Relaxed structures: P-6m2 MoC(10-10) on Fm-3m Al(111)

5 cells of MoC(10-10) on 6 of Al(111), with [0001] along [10-1]; the film is strained by +0.5% and −0.2% in the plane and −0.1% along its normal. The learned potential PET-MAD placed the film on the substrate, for up to three pairs of terminations. DFT then relaxed up to 6 Å on each side of the interface, with the rest of the substrate held and the rest of the film rigid, and the same atoms of each slab alone.

The interface (36 Al, 25 C and 25 Mo atoms), relaxed in r2SCAN+rVV10:
86
Lattice="2.8127 0 0 0 14.6152 0 0 0 38.4" pbc="T T F"
Al 1.405 0.803 7.271
Al 2.811 3.239 7.271
Al 1.405 5.675 7.271
Al 2.811 8.111 7.271
Al 1.405 10.546 7.271
Al 2.811 12.982 7.271
Al 0.002 1.62 9.589
Al 1.408 4.056 9.589
Al 0.002 6.492 9.589
Al 1.408 8.927 9.589
Al 0.002 11.363 9.589
Al 1.408 13.799 9.589
Al 0 0 11.886
Al 1.406 2.436 11.886
Al 0 4.872 11.886
Al 1.406 7.308 11.886
Al 0 9.744 11.886
Al 1.406 12.179 11.886
Al 1.406 0.812 14.182
Al 0 3.248 14.182
Al 1.406 5.684 14.182
Al 0 8.12 14.182
Al 1.406 10.555 14.182
Al 0 12.991 14.182
Al 1.408 4.067 16.428
Al 0.002 11.341 16.439
Al 1.407 13.75 16.427
Al 0.001 6.46 16.452
Al 0.002 1.568 16.617
Al 1.408 8.885 16.608
Al 1.413 12.266 18.73
Al 1.413 2.788 18.76
Al 0.007 4.939 18.761
Al 0.007 10.1 18.802
Al 1.418 0.24 18.863
Al 0.01 7.555 18.881
C 1.415 4.611 20.299
C 1.415 10.485 20.294
C 1.416 1.661 20.405
C 1.416 7.534 20.381
C 1.416 13.415 20.392
Mo 0.009 0.229 21.227
Mo 0.009 3.14 21.183
Mo 0.009 6.072 21.194
Mo 0.009 9.01 21.197
Mo 0.009 11.945 21.18
C 1.416 0.236 22.889
C 1.416 3.158 22.853
C 1.416 6.077 22.861
C 1.416 9.006 22.863
C 1.416 11.925 22.851
Mo 0.01 1.7 23.693
Mo 0.01 4.617 23.685
Mo 0.01 7.542 23.686
Mo 0.01 10.466 23.685
Mo 0.01 13.383 23.695
C 1.416 1.696 25.361
C 1.416 4.619 25.361
C 1.416 7.543 25.361
C 1.416 10.466 25.361
C 1.416 13.389 25.361
Mo 0.01 0.235 26.2
Mo 0.01 3.158 26.2
Mo 0.01 6.081 26.2
Mo 0.01 9.004 26.2
Mo 0.01 11.927 26.2
C 1.412 0.235 27.876
C 1.412 3.158 27.876
C 1.412 6.081 27.876
C 1.412 9.004 27.876
C 1.412 11.927 27.876
Mo 0.009 1.696 28.718
Mo 0.009 4.619 28.718
Mo 0.009 7.542 28.718
Mo 0.009 10.465 28.718
Mo 0.009 13.388 28.718
C 1.414 1.691 30.442
C 1.414 4.614 30.442
C 1.414 7.537 30.442
C 1.414 10.46 30.442
C 1.414 13.383 30.442
Mo 0.009 0.23 31.139
Mo 0.009 3.153 31.139
Mo 0.009 6.076 31.139
Mo 0.009 8.999 31.139
Mo 0.009 11.922 31.139

The strained slab of P-6m2 MoC(10-10) alone (25 C and 25 Mo atoms), relaxed in r2SCAN+rVV10:
50
Lattice="2.8127 0 0 0 14.6152 0 0 0 24" pbc="T T F"
C 1.421 1.693 6.684
C 1.421 4.616 6.684
C 1.421 7.539 6.684
C 1.421 10.462 6.684
C 1.421 13.385 6.684
Mo 0.014 0.232 7.269
Mo 0.014 3.155 7.269
Mo 0.014 6.078 7.269
Mo 0.014 9.001 7.269
Mo 0.014 11.924 7.269
C 1.42 0.232 8.984
C 1.42 3.155 8.984
C 1.42 6.078 8.984
C 1.42 9.001 8.984
C 1.42 11.924 8.984
Mo 0.013 1.694 9.797
Mo 0.013 4.617 9.797
Mo 0.013 7.54 9.797
Mo 0.013 10.463 9.797
Mo 0.013 13.386 9.797
C 1.42 1.694 11.471
C 1.42 4.617 11.471
C 1.42 7.54 11.471
C 1.42 10.463 11.471
C 1.42 13.386 11.471
Mo 0.013 0.232 12.31
Mo 0.013 3.155 12.31
Mo 0.013 6.078 12.31
Mo 0.013 9.001 12.31
Mo 0.013 11.924 12.31
C 1.416 0.232 13.985
C 1.416 3.155 13.985
C 1.416 6.078 13.985
C 1.416 9.001 13.985
C 1.416 11.924 13.985
Mo 0.013 1.693 14.827
Mo 0.013 4.616 14.827
Mo 0.013 7.539 14.827
Mo 0.013 10.462 14.827
Mo 0.013 13.385 14.827
C 1.418 1.688 16.552
C 1.418 4.611 16.552
C 1.418 7.534 16.552
C 1.418 10.457 16.552
C 1.418 13.381 16.552
Mo 0.013 0.227 17.249
Mo 0.013 3.15 17.249
Mo 0.013 6.073 17.249
Mo 0.013 8.996 17.249
Mo 0.013 11.919 17.249
